Relaxed crystal structures

MnCrTe2Cl (R3m), relaxed in r2SCAN+rVV10:
{"group": "R3m", "cell": {"a": 3.935, "c": 28.07}, "sites": [["Cr", "3a", 0, 0, 0], ["Mn", "3a", 0, 0, 0.1231], ["Te", "3a", 0, 0, 0.3925], ["Te", "3a", 0, 0, 0.6149], ["Cl", "3a", 0, 0, 0.8325]]}

Mn2Cr2Te5 (R-3m), relaxed in r2SCAN+rVV10:
{"group": "R-3m", "cell": {"a": 4.031, "c": 47.754}, "sites": [["Te", "3a", 0, 0, 0], ["Mn", "6c", 0, 0, 0.3688], ["Te", "6c", 0, 0, 0.7374], ["Cr", "6c", 0, 0, 0.4383], ["Te", "6c", 0, 0, 0.1343]]}

CrTe2I (Cmcm), relaxed in r2SCAN+rVV10:
{"group": "Cmcm", "cell": {"a": 4.022, "b": 14.113, "c": 8.938}, "sites": [["Cr", "4a", 0, 0, 0], ["I", "4c", 0, 0.1089, 0.25], ["Te", "8f", 0, 0.38, 0.0955]]}

CrTe2Cl (Cmcm), relaxed in r2SCAN+rVV10:
{"group": "Cmcm", "cell": {"a": 3.985, "b": 13.659, "c": 8.3}, "sites": [["Cr", "4a", 0, 0, 0], ["Cl", "4c", 0, 0.0834, 0.25], ["Te", "8f", 0, 0.3703, 0.0854]]}

KCrTe3 (Cmcm), relaxed in r2SCAN+rVV10:
{"group": "Cmcm", "cell": {"a": 4.146, "b": 16.834, "c": 8.893}, "sites": [["Cr", "4a", 0, 0, 0], ["Te", "4c", 0, 0.0892, 0.25], ["Te", "8f", 0, 0.4007, 0.0884], ["K", "4c", 0, 0.7499, 0.25]]}

CrAsTe (Pmn21), relaxed in r2SCAN+rVV10:
{"group": "Pmn2_1", "cell": {"a": 3.93, "b": 5.241, "c": 6.4}, "sites": [["Cr", "2a", 0, 0.7781, 0.005], ["As", "2a", 0, 0.9558, 0.3726], ["Te", "2a", 0, 0.5576, 0.6213]]}
